Relaxed point defects in Ag2HgSnTe2S2 (C2)

Each is one defect in a periodic cell, named by the atoms that it adds and removes. Nearby atoms may have rearranged, and its site needn't be the most stable one. Unless it was free, the lattice is the bulk crystal's, which may come from another functional.

Pd in place of one Ag atom (Ag11Hg6PdS12Sn6Te12, charge +1, atomic moments summing to 1.5 μB), loosely relaxed in r2SCAN+rVV10:
48
Lattice="4.2471 -9.038 5.4972 4.2471 9.038 5.4972 -5.2005 0 10.8962" pbc="T T T"
S 0.644 1.475 1.812
Ag 1.76 -2.87 3.636
Ag 1.733 2.672 3.688
Te -0.337 -1.332 4.712
Te 1.948 -4.309 6.086
Te 1.984 1.559 6.241
Ag -0.068 -0.155 7.255
S -1.974 1.485 7.447
S 4.895 -1.537 7.477
S 4.905 4.54 7.523
Sn 2.926 -8.798 8.145
Sn 2.952 -2.8 8.21
Sn 2.957 3.255 8.216
S 0.996 -1.582 9.001
S 0.997 4.465 9.012
Ag -0.918 2.855 9.246
Ag -1.004 -3.145 9.301
Ag 5.856 -0.135 9.314
Te 3.975 -4.533 10.133
Te 3.874 1.617 10.272
Te -2.9 -1.318 10.402
Hg 1.666 -5.891 10.915
Hg 1.604 0.135 10.937
Hg 1.645 6.221 10.899
Te -0.611 -4.481 11.701
Te 6.198 -1.494 11.712
Te -0.72 1.538 11.709
Ag 4.209 -3.296 12.631
Ag 4.217 3.019 12.671
Pd -2.69 -0.01 12.784
S 2.383 -1.546 12.867
S 2.235 4.562 12.941
Sn 0.431 -2.767 13.614
Sn 0.35 -8.815 13.722
Sn 0.348 3.224 13.704
S -1.471 -1.371 14.298
S 5.253 1.529 14.4
S -1.603 4.449 14.47
Ag 3.39 -0.17 14.695
Te 1.335 -4.395 15.678
Te 1.401 1.599 15.678
Hg -1.009 -5.784 16.254
Hg -0.945 6.161 16.391
Hg -0.878 0.207 16.461
Te 3.62 -1.42 17.209
Ag 1.62 -3.182 18.181
Ag 1.562 2.867 18.168
S 2.621 1.453 19.933

Pd in place of one Ag atom (Ag11Hg6PdS12Sn6Te12, charge +3), loosely relaxed in r2SCAN+rVV10:
48
Lattice="4.2471 -9.038 5.4972 4.2471 9.038 5.4972 -5.2005 0 10.8962" pbc="T T T"
S 0.661 1.461 1.747
Ag 1.799 -2.763 3.63
Ag 1.66 2.638 3.653
Te -0.323 -1.3 4.716
Te 1.938 -4.308 6.015
Te 2.001 1.565 6.216
Ag -0.067 -0.116 7.264
S 4.906 -1.574 7.455
S -1.985 1.473 7.472
S 4.931 4.569 7.559
Sn 2.926 -8.832 8.103
Sn 2.956 -2.833 8.174
Sn 2.971 3.262 8.199
S 0.982 -1.62 8.955
S 1.013 4.482 9.013
Ag -0.894 2.917 9.164
Ag -1.036 -3.155 9.297
Ag 5.804 -0.111 9.271
Te 3.985 -4.548 10.144
Te 3.84 1.624 10.284
Te -2.902 -1.342 10.478
Hg 1.678 -5.931 10.883
Hg 1.561 0.11 10.866
Hg 1.668 6.244 10.914
Te 6.199 -1.512 11.644
Te -0.594 -4.503 11.668
Te -0.756 1.539 11.651
Ag 4.237 -3.263 12.658
Ag 4.209 3.04 12.666
S 2.41 -1.523 12.815
Pd -2.69 0.039 12.801
S 2.224 4.556 12.938
Sn 0.463 -2.762 13.542
Sn 0.347 -8.848 13.747
Sn 0.336 3.201 13.701
S -1.428 -1.321 14.225
S 5.266 1.524 14.348
S -1.629 4.419 14.442
Ag 3.375 -0.152 14.664
Te 1.335 -4.369 15.64
Te 1.423 1.605 15.697
Hg -1.01 -5.757 16.156
Hg -0.959 6.091 16.382
Hg -0.843 0.223 16.499
Te 3.629 -1.407 17.181
Ag 1.661 -3.186 18.144
Ag 1.567 2.902 18.199
S 2.603 1.424 19.917

Pd in place of one Ag atom (Ag11Hg6PdS12Sn6Te12, charge -1), loosely relaxed in r2SCAN+rVV10:
48
Lattice="4.2471 -9.038 5.4972 4.2471 9.038 5.4972 -5.2005 0 10.8962" pbc="T T T"
S 0.737 1.403 1.957
Ag 1.771 -3.149 3.746
Ag 1.791 2.833 3.72
Te -0.303 -1.409 4.68
Te 2.022 -4.417 6.212
Te 1.976 1.607 6.224
Ag -0.075 -0.151 7.153
S -1.949 1.536 7.421
S 4.916 -1.48 7.455
S 4.878 4.542 7.462
Sn 2.96 -8.745 8.21
Sn 2.984 -2.742 8.215
Sn 2.95 3.277 8.215
S 1.066 -1.462 8.967
S 0.976 4.463 9.009
Ag -0.841 -3.089 9.228
Ag 5.993 -0.134 9.279
Ag -0.835 2.691 9.387
Te 3.967 -4.452 10.18
Te -2.872 -1.358 10.209
Te 3.935 1.615 10.211
Hg 1.65 6.238 10.912
Hg 1.648 -5.817 10.958
Hg 1.594 0.283 10.958
Te -0.633 -4.389 11.686
Te 6.208 -1.416 11.75
Te -0.787 1.396 11.824
Pd -2.759 -0.312 12.593
Ag 4.19 -3.211 12.674
Ag 4.181 2.916 12.672
S 2.307 -1.517 12.873
S 2.326 4.613 12.906
Sn 0.354 3.295 13.544
Sn 0.37 -8.786 13.673
Sn 0.352 -2.722 13.697
S -1.613 -1.426 14.35
S -1.563 4.55 14.422
S 5.251 1.535 14.476
Ag 3.299 -0.094 14.669
Te 1.384 -4.447 15.642
Te 1.32 1.675 15.628
Hg -0.942 0.173 16.326
Hg -0.929 6.255 16.369
Hg -0.867 -5.881 16.477
Te 3.611 -1.372 17.139
Ag 1.602 -3.154 18.102
Ag 1.587 2.874 18.126
S 2.684 1.529 19.935

Pd in place of one Ag atom (Ag11Hg6PdS12Sn6Te12, atomic moments summing to 0.8 μB), loosely relaxed in r2SCAN+rVV10:
48
Lattice="4.2471 -9.038 5.4972 4.2471 9.038 5.4972 -5.2005 0 10.8962" pbc="T T T"
S 0.636 1.508 1.841
Ag 1.727 -2.955 3.665
Ag 1.798 2.676 3.716
Te -0.323 -1.327 4.697
Te 1.97 -4.334 6.139
Te 1.995 1.546 6.25
Ag -0.071 -0.168 7.255
S 4.897 -1.52 7.463
S -1.963 1.495 7.464
S 4.901 4.518 7.498
Sn 2.932 -8.785 8.133
Sn 2.965 -2.786 8.224
Sn 2.958 3.253 8.221
S 1.03 -1.543 9.02
S 0.985 4.444 9.006
Ag -0.986 -3.075 9.319
Ag 5.893 -0.152 9.309
Ag -0.874 2.734 9.37
Te 3.986 -4.53 10.134
Te 3.897 1.608 10.255
Te -2.905 -1.296 10.41
Hg 1.68 -5.901 10.925
Hg 1.651 6.223 10.876
Hg 1.585 0.214 10.958
Te -0.599 -4.487 11.688
Te 6.208 -1.497 11.718
Te -0.731 1.491 11.844
Ag 4.199 -3.295 12.625
Ag 4.209 2.987 12.671
S 2.372 -1.547 12.86
Pd -2.827 -0.086 12.897
S 2.299 4.627 12.936
Sn 0.431 -2.786 13.619
Sn 0.39 3.284 13.637
Sn 0.369 -8.824 13.735
S -1.5 -1.444 14.306
S 5.25 1.515 14.415
S -1.575 4.473 14.458
Ag 3.368 -0.172 14.696
Te 1.391 1.623 15.647
Te 1.378 -4.414 15.667
Hg -0.98 -5.77 16.261
Hg -0.886 0.182 16.376
Hg -0.923 6.17 16.369
Te 3.624 -1.414 17.204
Ag 1.576 2.841 18.145
Ag 1.61 -3.177 18.17
S 2.643 1.463 19.937

Pd in place of one Ag atom (Ag11Hg6PdS12Sn6Te12, charge +2, atomic moments summing to 0.8 μB), loosely relaxed in r2SCAN+rVV10:
48
Lattice="4.2471 -9.038 5.4972 4.2471 9.038 5.4972 -5.2005 0 10.8962" pbc="T T T"
S 0.671 1.468 1.778
Ag 1.773 -2.817 3.662
Ag 1.683 2.653 3.696
Te -0.332 -1.303 4.721
Hg 4.251 6.11 5.502
Te 1.948 -4.313 6.065
Te 1.986 1.549 6.242
Ag -0.08 -0.143 7.283
S 4.891 -1.547 7.468
S -1.984 1.48 7.48
S 4.922 4.549 7.556
Sn 2.929 -8.822 8.111
Sn 2.952 -2.813 8.201
Sn 2.963 3.262 8.215
S 0.995 -1.587 8.996
S 0.994 4.456 9.02
Ag -1.017 -3.124 9.294
Ag 5.83 -0.119 9.293
Ag -0.913 2.854 9.262
Te 3.98 -4.539 10.148
Te 3.854 1.62 10.281
Te -2.908 -1.337 10.473
Hg 1.679 -5.924 10.908
Hg 1.576 0.143 10.936
Hg 1.646 6.231 10.889
Te -0.607 -4.5 11.666
Te 6.201 -1.509 11.673
Te -0.744 1.534 11.741
Ag 4.226 -3.279 12.653
Ag 4.203 3.03 12.672
S 2.402 -1.535 12.848
Pd -2.72 0.002 12.863
S 2.233 4.577 12.943
Sn 0.46 -2.787 13.561
Sn 0.347 3.239 13.717
Sn 0.344 -8.838 13.753
S -1.444 -1.375 14.248
S 5.271 1.529 14.368
S -1.626 4.436 14.471
Ag 3.406 -0.162 14.685
Te 1.344 -4.374 15.672
Te 1.415 1.592 15.679
Hg -1.002 -5.762 16.205
Hg -0.866 0.223 16.465
Te 3.621 -1.415 17.203
Ag 1.631 -3.174 18.183
Ag 1.567 2.868 18.171
S 2.613 1.443 19.938

One Ag vacancy (Ag15Hg8S16Sn8Te16), relaxed in r2SCAN+rVV10:
63
Lattice="5.2005 0 -10.8962 -11.0944 0 -5.5463 3.2936 12.0507 21.8907" pbc="T T T"
Hg -1.673 0.001 -11.152
Te -3.862 1.577 -10.295
Sn 3.919 0.231 -8.198
Sn -2.941 3.195 -8.237
S -4.918 4.432 -7.499
S 1.972 1.495 -7.432
Ag -6.769 2.758 -7.017
Te -2.045 1.552 -6.183
Hg -4.388 0.174 -5.52
Hg 2.624 3.083 -5.397
Te 0.367 4.616 -4.779
Te -6.708 1.395 -4.626
Ag -1.651 2.931 -3.776
S -10.388 1.374 -3.609
S -3.642 4.476 -3.546
S 3.252 1.501 -3.404
Sn -5.568 3.165 -2.816
Sn 1.321 0.184 -2.688
S -7.485 4.49 -2.07
S -0.617 1.505 -2.007
Ag -9.444 2.878 -1.871
Ag -2.59 5.935 -1.809
Te -4.587 7.621 -0.752
Te -4.613 1.618 -0.709
Te 2.24 4.552 -0.706
Hg 0.002 3.04 0.124
Te -2.237 4.64 0.671
Ag -4.248 2.977 1.723
Ag 2.56 5.921 1.695
Ag -4.286 8.942 1.708
S -6.221 4.532 1.97
S 0.652 7.547 2.049
Sn -1.293 6.245 2.734
S -3.183 7.576 3.497
Ag -5.161 6.019 3.703
Ag 1.464 9.091 3.859
Te -0.335 4.577 4.739
Te -7.219 7.624 4.739
Te -0.329 10.87 4.964
Hg 4.251 6.096 5.446
Hg -2.502 9.219 5.505
Te 2.025 7.598 6.184
Ag 0 5.927 7.176
Ag -6.884 9.002 7.181
S -1.946 7.517 7.465
S 4.878 10.539 7.476
Sn -3.887 6.224 8.18
Sn 2.956 9.244 8.224
S 1.024 10.593 8.716
S -5.824 7.516 8.906
Ag -0.831 8.995 9.192
Te -2.937 10.624 10.174
Hg 1.613 6.097 10.886
Hg -5.169 9.135 10.92
Te -0.613 7.628 11.622
Te 6.243 10.635 11.673
Ag -2.604 11.968 12.608
S 2.237 10.563 12.907
Sn 0.324 9.261 13.669
S -1.631 10.514 14.404
Ag 3.316 11.95 14.699
Te 3.66 10.619 17.15
Ag 0.695 12.007 20.133
